Relaxed structures: I4/mmm MoSi2(001) on Pm-3m TmAu(100)

5 cells of MoSi2(001) on 4 of TmAu(100), with [2-10] along [010]; the film is strained by −1.8% and −1.8% in the plane and +1.0% along its normal. The learned potential PET-MAD placed the film on the substrate, for up to three pairs of terminations. DFT then relaxed up to 6 Å on each side of the interface, with the rest of the substrate held and the rest of the film rigid, and the same atoms of each slab alone.

The interface (16 Au, 15 Mo, 30 Si and 16 Tm atoms), relaxed in r2SCAN+rVV10:
77
Lattice="7.0191 0 0 0 7.0191 0 0 0 38.4" pbc="T T F"
Au 1.746 1.756 6.698
Au 5.255 1.756 6.698
Au 1.746 5.265 6.698
Au 5.255 5.265 6.698
Tm 3.503 3.507 8.308
Tm 7.012 3.507 8.308
Tm 3.503 7.017 8.308
Tm 7.012 7.017 8.308
Au 1.753 1.758 10.16
Au 5.262 1.758 10.16
Au 1.753 5.268 10.16
Au 5.262 5.268 10.16
Tm 0 0 11.958
Tm 3.51 0 11.958
Tm 0 3.51 11.958
Tm 3.51 3.51 11.958
Au 1.755 1.755 13.713
Au 5.264 1.755 13.713
Au 1.755 5.264 13.713
Au 5.264 5.264 13.713
Tm 7.011 0.008 15.46
Tm 0.008 3.515 15.455
Tm 3.518 3.502 15.455
Tm 3.502 7.008 15.461
Au 5.261 1.758 16.83
Au 1.752 5.258 16.83
Au 1.767 1.755 17.445
Au 5.275 5.261 17.361
Tm 3.991 0.456 19.037
Tm 6.558 3.047 19.035
Tm 3.061 3.98 19.034
Tm 0.47 6.546 19.038
Si 1.764 1.752 20.981
Si 5.944 0.536 21.066
Si 4.603 2.966 21.065
Si 0.549 4.59 21.066
Si 2.979 5.931 21.066
Mo 5.273 5.261 22.208
Mo 3.84 1.03 22.393
Mo 6.707 2.474 22.393
Mo 2.486 3.827 22.393
Mo 1.042 6.695 22.393
Si 5.954 0.334 23.626
Si 4.593 3.169 23.626
Si 0.347 4.581 23.626
Si 3.181 5.942 23.626
Si 1.764 1.752 23.657
Si 3.868 1.053 24.979
Si 6.678 2.45 24.979
Si 2.462 3.856 24.979
Si 5.273 5.261 24.969
Si 1.065 6.666 24.979
Mo 5.975 0.348 26.283
Mo 1.764 1.751 26.283
Mo 4.571 3.155 26.283
Mo 0.36 4.559 26.283
Mo 3.168 5.963 26.283
Si 3.869 1.049 27.57
Si 6.676 2.453 27.57
Si 2.465 3.857 27.57
Si 5.273 5.26 27.57
Si 1.061 6.664 27.57
Si 5.98 0.348 28.885
Si 1.768 1.751 28.885
Si 4.576 3.155 28.885
Si 0.364 4.559 28.885
Si 3.172 5.963 28.885
Mo 3.874 1.05 30.136
Mo 6.681 2.454 30.136
Mo 2.47 3.858 30.136
Mo 5.278 5.262 30.136
Mo 1.066 6.666 30.136
Si 5.981 0.347 31.414
Si 1.769 1.751 31.414
Si 4.577 3.155 31.414
Si 0.365 4.559 31.414
Si 3.173 5.963 31.414

The strained slab of I4/mmm MoSi2(001) alone (15 Mo and 30 Si atoms), relaxed in r2SCAN+rVV10:
45
Lattice="7.0191 0 0 0 7.0191 0 0 0 24" pbc="T T F"
Si 5.975 0.341 6.867
Si 1.764 1.745 6.866
Si 4.571 3.149 6.867
Si 0.36 4.553 6.867
Si 3.167 5.956 6.867
Mo 3.869 1.043 8.082
Mo 6.677 2.447 8.082
Mo 2.465 3.851 8.082
Mo 5.273 5.254 8.082
Mo 1.062 6.658 8.082
Si 5.975 0.341 9.381
Si 1.764 1.745 9.381
Si 4.571 3.149 9.381
Si 0.36 4.553 9.381
Si 3.167 5.956 9.381
Si 3.869 1.043 10.7
Si 6.677 2.447 10.7
Si 2.465 3.85 10.7
Si 5.273 5.254 10.7
Si 1.061 6.658 10.7
Mo 5.975 0.341 12.001
Mo 1.764 1.745 12.001
Mo 4.571 3.149 12.001
Mo 0.36 4.552 12.001
Mo 3.167 5.956 12.001
Si 3.869 1.042 13.288
Si 6.676 2.446 13.288
Si 2.465 3.85 13.288
Si 5.273 5.254 13.288
Si 1.061 6.658 13.288
Si 5.979 0.341 14.604
Si 1.768 1.745 14.604
Si 4.575 3.148 14.604
Si 0.364 4.552 14.604
Si 3.172 5.956 14.604
Mo 3.874 1.044 15.855
Mo 6.681 2.448 15.855
Mo 2.47 3.852 15.855
Mo 5.277 5.255 15.855
Mo 1.066 6.659 15.855
Si 5.981 0.341 17.133
Si 1.769 1.745 17.133
Si 4.577 3.148 17.133
Si 0.365 4.552 17.133
Si 3.173 5.956 17.133

The interface (16 Au, 15 Mo, 30 Si and 16 Tm atoms), relaxed in r2SCAN+rVV10:
77
Lattice="7.0191 0 0 0 7.0191 0 0 0 38.4" pbc="T T F"
Tm 0 0.005 6.985
Tm 3.509 0.005 6.985
Tm 0 3.515 6.985
Tm 3.509 3.515 6.985
Au 1.752 1.76 8.639
Au 5.262 1.76 8.639
Au 1.752 5.27 8.639
Au 5.262 5.27 8.639
Tm 0.001 0.002 10.557
Tm 3.511 0.002 10.557
Tm 0.001 3.511 10.557
Tm 3.511 3.511 10.557
Au 1.755 1.755 12.378
Au 5.264 1.755 12.378
Au 1.755 5.264 12.378
Au 5.264 5.264 12.378
Tm 0 0 14.133
Tm 3.51 0 14.133
Tm 0 3.51 14.133
Tm 3.51 3.51 14.133
Au 2.001 1.522 16.032
Au 5.089 1.539 15.973
Au 1.952 5.449 15.968
Au 5.061 5.452 15.982
Tm 0.022 3.485 17.113
Tm 3.531 3.496 17.69
Tm 0.011 6.998 17.688
Tm 3.527 7 18.466
Au 5.629 1.983 19.124
Au 1.529 2.076 19.12
Au 5.534 4.898 19.122
Au 1.431 4.999 19.115
Si 1.505 0.501 20.918
Si 4.048 1.989 20.916
Si 0.019 3.483 20.888
Si 3 4.971 20.918
Si 5.545 6.47 20.919
Mo 6.348 1.391 22.177
Mo 2.108 2.794 22.174
Mo 4.944 4.169 22.173
Mo 0.705 5.574 22.174
Mo 3.526 6.991 22.275
Si 1.4 0.69 23.474
Si 4.244 2.098 23.473
Si 0.017 3.482 23.472
Si 2.808 4.865 23.473
Si 5.652 6.273 23.473
Si 6.326 1.372 24.811
Si 2.125 2.773 24.811
Si 4.925 4.189 24.81
Si 0.723 5.59 24.811
Si 3.525 6.991 24.828
Mo 1.419 0.673 26.116
Mo 4.227 2.077 26.116
Mo 0.015 3.481 26.116
Mo 2.823 4.885 26.116
Mo 5.631 6.289 26.116
Si 6.332 1.375 27.403
Si 2.121 2.779 27.403
Si 4.928 4.182 27.403
Si 0.717 5.586 27.403
Si 3.524 6.99 27.403
Si 1.423 0.673 28.719
Si 4.231 2.077 28.719
Si 0.02 3.481 28.719
Si 2.827 4.885 28.719
Si 5.635 6.289 28.719
Mo 6.337 1.376 29.97
Mo 2.126 2.78 29.97
Mo 4.933 4.184 29.97
Mo 0.722 5.588 29.97
Mo 3.529 6.992 29.97
Si 1.425 0.673 31.248
Si 4.232 2.077 31.248
Si 0.021 3.481 31.248
Si 2.829 4.885 31.248
Si 5.636 6.289 31.248
